Relaxed structures: Pbcn W2C(010) on R-3 MgPdF6(01-12)

1 cell of W2C(010) on 1 of MgPdF6(01-12), with [100] along [2-1-10]; the film is strained by +3.3% and +2.2% in the plane and −2.8% along its normal. The learned potential PET-MAD placed the film on the substrate, for up to three pairs of terminations. DFT then relaxed up to 6 Å on each side of the interface, with the rest of the substrate held and the rest of the film rigid, and the same atoms of each slab alone.

The interface (8 C, 36 F, 6 Mg, 6 Pd and 16 W atoms), relaxed in r2SCAN+rVV10:
72
Lattice="4.859 0 0 0 5.3086 0 0 0 48" pbc="T T F"
F 4.172 2.333 7.427
F 0.878 0.51 8.609
F 1.552 3.158 8.612
Pd 0.008 2.142 9.143
Mg 2.35 4.762 9.36
F 3.323 1.123 9.651
F 4.024 3.791 9.66
F 0.721 1.931 10.961
F 1.63 4.591 11.129
F 3.959 0.047 12.265
F 3.241 2.742 12.289
Mg 0.004 1.725 12.806
Pd 2.421 4.377 12.86
F 1.609 0.714 13.385
F 0.874 3.404 13.399
F 3.165 4.155 14.605
F 4.123 1.514 14.669
F 1.556 2.265 15.876
F 0.82 4.954 15.89
Pd 0 1.292 16.424
Mg 2.429 3.946 16.424
F 3.303 0.319 16.972
F 4.039 2.938 16.957
F 0.736 1.07 18.178
F 1.694 3.737 18.242
F 3.986 4.488 19.448
F 3.25 1.869 19.462
Mg 0 0.861 19.996
Pd 2.429 3.515 19.996
F 0.874 2.543 20.544
F 1.609 5.162 20.53
F 4.123 0.653 21.814
F 3.165 3.293 21.75
F 1.556 1.403 23.021
F 0.82 4.093 23.035
Mg 2.408 3.077 23.53
Pd 0.011 0.424 23.619
F 4.011 2.094 24.183
F 3.336 4.674 24.212
F 0.827 0.064 25.63
F 1.583 2.795 25.554
Pd 2.454 1.098 26.245
Mg 0.095 3.755 26.566
F 3.263 4.693 26.787
F 4.022 2.122 26.896
F 0.74 4.114 28.444
F 3.736 0.555 28.843
F 1.323 1.147 29.049
W 0.131 4.966 30.185
W 2.842 1.561 30.35
C 3.873 3.25 30.275
C 1.409 0.582 31.62
W 0.278 2.392 31.758
W 2.698 4.162 31.761
W 2.731 1.475 33.139
W 0.224 5.013 33.146
C 1.492 3.26 33.235
C 3.914 0.615 34.691
W 0.281 2.364 34.675
W 2.678 4.183 34.677
C 3.909 3.268 36.136
W 2.664 1.516 36.161
W 0.293 5.023 36.162
C 1.478 0.613 37.631
W 0.243 2.375 37.631
W 2.716 4.163 37.631
W 2.677 1.533 39.118
C 1.477 3.271 39.146
W 0.282 5.013 39.123
W 0.014 2.336 40.382
W 2.938 4.211 40.379
C 3.908 0.616 40.675

The strained slab of Pbcn W2C(010) alone (8 C and 16 W atoms), relaxed in r2SCAN+rVV10:
24
Lattice="4.859 0 0 0 5.3086 0 0 0 24" pbc="T T F"
C 3.903 3.288 6.677
W 2.979 1.544 6.978
W 4.827 5.031 6.978
C 1.474 0.633 8.205
W 0.235 2.354 8.301
W 2.713 4.22 8.302
W 2.679 1.541 9.768
C 1.473 3.287 9.759
W 0.267 5.034 9.768
W 0.264 2.382 11.24
W 2.684 4.191 11.239
C 3.903 0.633 11.275
W 2.659 1.534 12.74
C 3.904 3.287 12.716
W 0.288 5.041 12.741
C 1.473 0.631 14.21
W 0.238 2.393 14.21
W 2.711 4.181 14.21
W 2.672 1.551 15.697
C 1.472 3.289 15.725
W 0.277 5.031 15.702
W 0.009 2.355 16.961
W 2.933 4.229 16.959
C 3.903 0.634 17.255

The interface (8 C, 36 F, 6 Mg, 6 Pd and 16 W atoms), relaxed in r2SCAN+rVV10:
72
Lattice="4.859 0 0 0 5.3086 0 0 0 46.08" pbc="T T F"
F 4.172 2.333 6.5
F 0.878 0.51 7.683
F 1.552 3.158 7.686
Pd 0.008 2.142 8.217
Mg 2.35 4.762 8.434
F 3.323 1.123 8.725
F 4.024 3.791 8.734
F 0.721 1.931 10.035
F 1.63 4.591 10.203
F 3.959 0.047 11.339
F 3.241 2.742 11.362
Mg 0.004 1.725 11.88
Pd 2.421 4.377 11.934
F 1.609 0.714 12.459
F 0.874 3.404 12.473
F 4.123 1.514 13.743
F 3.165 4.155 13.679
F 1.556 2.265 14.95
F 0.82 4.954 14.964
Pd 0 1.292 15.498
Mg 2.429 3.946 15.498
F 3.303 0.319 16.046
F 4.039 2.938 16.031
F 0.736 1.07 17.252
F 1.694 3.737 17.316
F 3.25 1.869 18.536
F 3.986 4.488 18.522
Mg 0 0.861 19.07
Pd 2.429 3.515 19.07
F 0.874 2.543 19.618
F 1.609 5.162 19.604
F 3.165 3.293 20.824
F 4.123 0.653 20.888
F 1.556 1.403 22.095
F 0.82 4.093 22.109
Pd 4.847 0.419 22.646
Mg 2.415 3.087 22.631
F 4.034 2.081 23.146
F 3.285 4.732 23.279
F 0.737 0.172 24.434
F 1.948 2.904 24.683
F 4.296 2.087 25.692
Mg 1.221 1.461 25.797
Pd 3.302 3.731 25.992
F 2.347 0.087 26.477
F 4.574 4.249 27.435
F 1.526 2.208 27.778
F 4.01 1.883 28.107
W 0.218 3.324 29.236
C 1.478 4.868 29.225
W 2.704 1.112 29.396
C 1.401 2.193 30.55
W 2.721 3.963 30.646
W 0.159 0.374 30.692
W 2.589 1.327 32.141
W 0.282 3.069 32.152
C 3.855 4.837 32.19
W 0.244 0.425 33.624
C 3.864 2.198 33.591
W 2.614 3.942 33.609
W 2.7 1.288 35.134
W 0.179 3.079 35.131
C 1.438 4.839 35.127
W 0.165 0.414 36.541
W 2.709 3.952 36.543
C 1.438 2.183 36.567
W 2.53 1.255 38.137
W 0.344 3.109 38.136
C 3.866 4.837 38.1
W 0.276 0.608 39.283
W 2.592 3.757 39.282
C 3.869 2.186 39.589

The strained slab of Pbcn W2C(010) alone (8 C and 16 W atoms), relaxed in r2SCAN+rVV10:
24
Lattice="4.859 0 0 0 5.3086 0 0 0 24" pbc="T T F"
C 1.436 4.862 6.761
W 2.724 1.13 7.075
W 0.148 3.284 7.075
W 0.116 0.465 8.205
C 1.436 2.207 8.215
W 2.756 3.949 8.205
W 2.563 1.347 9.812
W 0.309 3.067 9.812
C 3.865 4.862 9.76
W 0.252 0.428 11.229
C 3.865 2.207 11.229
W 2.619 3.986 11.23
W 2.697 1.312 12.764
W 0.177 3.102 12.761
C 1.435 4.862 12.757
W 0.163 0.438 14.171
C 1.435 2.206 14.197
W 2.706 3.975 14.173
C 3.863 4.86 15.73
W 2.527 1.279 15.767
W 0.341 3.133 15.766
W 0.273 0.632 16.913
W 2.59 3.78 16.913
C 3.866 2.21 17.219
